Relaxed structures: In0.125Ga0.875As/GaAs on GaAs(110)

Each layer is strained to the substrate's lattice, and an alloy is one quasirandom cell.

A superlattice of the two layers (As64Ga60In4), relaxed in r2SCAN:
128
Lattice="7.9917 0 0 0 11.302 0 0 0 32.218" pbc="T T T"
In 0.002 0.017 1.017
Ga 3.993 0 1.04
As 1.996 4.222 1.009
As 5.994 4.224 1.045
Ga 0.001 5.641 1.038
Ga 3.994 5.636 1.033
As 2.085 9.804 1.042
As 5.905 9.815 1.023
Ga 2.014 2.846 3.033
As 4.003 7.04 3.047
As 7.984 7.063 3.039
Ga 5.98 8.45 3.037
As 3.995 1.399 3.064
As 0 1.479 3.15
Ga 5.977 2.844 3.08
Ga 2.012 8.449 3.071
As 2.006 4.332 4.955
As 5.976 4.251 5.084
Ga 4.009 5.678 5.059
Ga 7.971 5.676 5.058
As 5.993 9.835 5.052
As 1.997 9.868 5.08
Ga 4.011 11.265 5.063
Ga 7.975 11.267 5.061
As 7.9 1.39 7.016
As 4.087 1.307 7.104
In 2.02 2.848 7.069
Ga 5.974 2.837 7.087
As 0.001 7.045 7.102
As 3.994 7.023 7.094
Ga 2.011 8.446 7.09
Ga 5.98 8.441 7.083
As 5.994 4.22 9.128
Ga 4.011 5.664 9.149
Ga 7.976 5.667 9.143
As 2.086 9.79 9.132
As 5.909 9.767 9.138
Ga 4.012 11.264 9.146
As 1.997 4.297 9.214
In 7.981 11.289 9.175
As 3.999 1.402 11.149
Ga 2.02 2.857 11.18
Ga 5.978 2.852 11.175
As 4.011 7.037 11.179
As 7.98 7.067 11.152
Ga 2.015 8.443 11.168
Ga 5.981 8.444 11.168
As 0.004 1.491 11.286
As 2.006 4.321 13.118
As 5.987 4.241 13.195
Ga 4.013 5.676 13.196
Ga 7.976 5.674 13.165
As 1.999 9.878 13.166
As 5.996 9.855 13.158
Ga 4.011 11.276 13.153
Ga 7.979 11.279 13.202
As 4.085 1.319 15.19
As 7.902 1.318 15.23
In 1.997 2.827 15.224
Ga 5.994 2.816 15.196
As 0.002 7.063 15.192
As 3.996 7.073 15.208
Ga 1.997 8.485 15.19
Ga 5.996 8.48 15.197
As 5.992 4.241 17.201
Ga 4.013 5.687 17.235
Ga 7.974 5.686 17.228
As 1.997 9.884 17.207
As 5.995 9.851 17.236
Ga 4.013 11.275 17.224
Ga 7.975 11.274 17.25
As 1.998 4.326 17.332
As 0.001 1.422 19.221
As 3.996 1.418 19.21
Ga 5.993 2.837 19.213
As 4.003 7.082 19.241
As 7.984 7.082 19.237
Ga 1.999 8.486 19.219
Ga 1.999 2.838 19.26
Ga 5.993 8.486 19.255
Ga 0.002 0.02 21.225
Ga 3.994 0.019 21.225
As 5.993 4.245 21.219
Ga 0 5.659 21.229
Ga 3.996 5.659 21.229
As 1.998 9.903 21.221
As 5.994 9.914 21.238
As 1.999 4.246 21.254
As 0.001 1.432 23.219
As 3.995 1.428 23.23
Ga 1.999 2.841 23.246
Ga 5.993 2.841 23.226
As 3.997 7.076 23.224
As 7.991 7.075 23.228
Ga 1.998 8.489 23.223
Ga 5.993 8.491 23.231
Ga 0 0.011 25.205
Ga 3.996 0.012 25.228
As 1.999 4.255 25.236
As 5.993 4.252 25.227
Ga -0.001 5.667 25.233
Ga 3.996 5.669 25.226
As 1.997 9.902 25.223
As 5.995 9.903 25.227
As 0 1.416 27.199
As 3.995 1.416 27.235
Ga 1.997 2.831 27.222
Ga 5.994 2.83 27.223
As 3.996 7.089 27.218
As 7.991 7.079 27.234
Ga 1.996 8.495 27.228
Ga 5.995 8.495 27.228
Ga 3.996 0.004 29.24
Ga 7.991 0.006 29.193
As 2.005 4.26 29.204
As 5.986 4.255 29.215
Ga 3.997 5.663 29.2
Ga 7.99 5.661 29.232
As 1.997 9.89 29.244
As 5.994 9.891 29.239
As 0 1.498 31.115
As 3.994 1.414 31.246
Ga 2.015 2.856 31.198
Ga 5.976 2.857 31.222
As 3.996 7.023 31.223
As 7.99 7.055 31.249
Ga 2.013 8.447 31.233
Ga 5.977 8.449 31.225
